Relaxed point defects in AlSbO4 (P-421m)

Each is one defect in a periodic cell, named by the atoms that it adds and removes. Nearby atoms may have rearranged, and its site needn't be the most stable one. Unless it was free, the lattice is the bulk crystal's, which may come from another functional.

Sb in place of one O atom (Al24O95Sb25, charge -3), loosely relaxed in r2SCAN:
144
Lattice="9.0327 0 0 0 9.0327 0 0 0 18.0541" pbc="T T T"
O 3.174 0.91 0.684
O 7.701 0.9 0.684
O 1.349 3.586 0.724
O 5.868 3.596 0.69
O 3.181 5.425 0.705
O 7.7 5.419 0.68
O 1.357 8.103 0.689
O 5.883 8.108 0.692
Al 0.005 2.243 0.8
Al 4.522 2.253 0.808
Al 0.007 6.766 0.793
Al 4.534 6.774 0.801
Sb 2.266 0 2.101
Sb 6.784 0.002 2.106
Sb 2.267 4.521 2.12
Sb 6.783 4.518 2.101
O 0.866 1.391 2.266
O 5.391 1.4 2.268
O 3.664 3.128 2.266
O 8.173 3.118 2.261
O 0.872 5.916 2.264
O 5.395 5.922 2.266
O 3.672 7.647 2.262
O 8.181 7.641 2.26
O 3.184 0.926 3.69
O 7.696 0.922 3.695
Al 0.005 2.266 3.661
Al 4.527 2.275 3.66
O 1.349 3.62 3.691
O 5.867 3.628 3.701
O 7.7 5.447 3.694
O 3.192 5.458 3.686
Al 0.01 6.79 3.657
Al 4.538 6.798 3.664
O 1.36 8.127 3.7
O 5.875 8.135 3.703
Sb 2.273 0.022 5.144
Sb 6.779 0.028 5.148
Sb 6.792 4.539 5.148
Sb 2.271 4.55 5.115
O 0.873 1.416 5.183
O 5.394 1.434 5.198
O 3.656 3.149 5.161
O 8.174 3.132 5.177
O 0.872 5.943 5.177
O 5.407 5.955 5.206
O 3.688 7.674 5.189
O 8.18 7.673 5.202
Al 0.017 2.286 6.585
Al 4.512 2.31 6.566
O 1.315 3.692 6.633
Al 0.021 6.81 6.564
Al 4.555 6.836 6.58
O 3.22 0.898 6.681
O 7.683 0.946 6.683
O 5.857 3.677 6.695
O 3.178 5.528 6.655
O 7.704 5.488 6.69
O 1.392 8.108 6.688
O 5.874 8.186 6.729
O 3.609 3.188 7.913
O 0.884 1.381 7.993
O 8.16 3.139 8.009
Sb 2.273 4.576 8.1
O 0.862 6 8.113
O 5.482 5.994 8.145
O 8.12 7.703 8.135
Sb 2.255 0.054 8.198
Sb 6.766 0.137 8.213
O 5.34 1.46 8.153
Sb 6.85 4.527 8.203
O 3.704 7.696 8.153
O 3.314 5.473 9.633
O 1.592 3.944 9.736
Sb 4.621 6.857 9.727
Sb 8.984 6.873 9.708
O 1.39 8.156 9.703
O 3.029 0.807 9.825
O 7.564 0.838 9.823
Sb 4.391 2.406 9.773
O 6.053 3.752 9.776
O 7.759 5.378 9.778
O 5.926 8.241 9.79
Sb 0.026 2.295 9.875
Al 2.41 4.954 11.073
O 5.5 5.891 11.245
O 0.979 6.112 11.184
O 3.631 7.695 11.239
O 8.049 7.671 11.291
O 0.733 0.941 11.394
O 5.358 1.299 11.397
Al 6.763 4.423 11.439
Al 2.259 8.99 11.449
Al 6.655 9.005 11.393
O 7.799 2.917 11.472
O 3.19 3.152 11.745
Sb 1.401 3.649 12.744
O 3.153 5.51 12.665
O 7.711 5.308 12.796
O 5.866 8.1 12.83
O 7.433 0.607 12.914
O 3.081 0.802 12.909
Sb 8.799 1.837 12.926
Sb 4.492 2.213 12.94
O 5.803 3.705 12.869
Sb 4.544 6.757 12.882
Sb 9.03 6.774 12.877
O 1.448 8.072 12.892
O 5.409 1.296 14.4
O 8.071 3.062 14.393
Al 6.755 4.45 14.426
O 5.425 5.829 14.382
O 0.929 5.85 14.389
O 3.628 7.631 14.398
O 8.095 7.626 14.369
Al 2.264 8.958 14.45
O 0.807 1.138 14.485
O 3.668 3.175 14.485
Al 6.704 8.939 14.462
Al 2.347 4.516 14.746
O 3.117 0.831 15.84
O 7.593 0.818 15.837
O 7.645 5.332 15.81
O 5.92 3.621 15.857
O 1.434 8.085 15.862
O 5.918 8.136 15.859
Sb 4.532 2.214 16.023
Sb 9.008 2.206 16.003
O 1.391 3.618 15.965
O 3.151 5.396 15.98
Sb 0.001 6.735 15.987
Sb 4.545 6.769 16.006
Al 6.785 4.491 17.305
Al 2.262 9.005 17.311
Al 6.793 9.014 17.322
O 0.904 1.309 17.425
O 5.439 1.312 17.442
O 3.618 3.148 17.439
O 8.119 3.143 17.425
Al 2.25 4.482 17.406
O 0.905 5.834 17.43
O 5.456 5.852 17.42
O 3.636 7.686 17.427
O 8.125 7.665 17.403
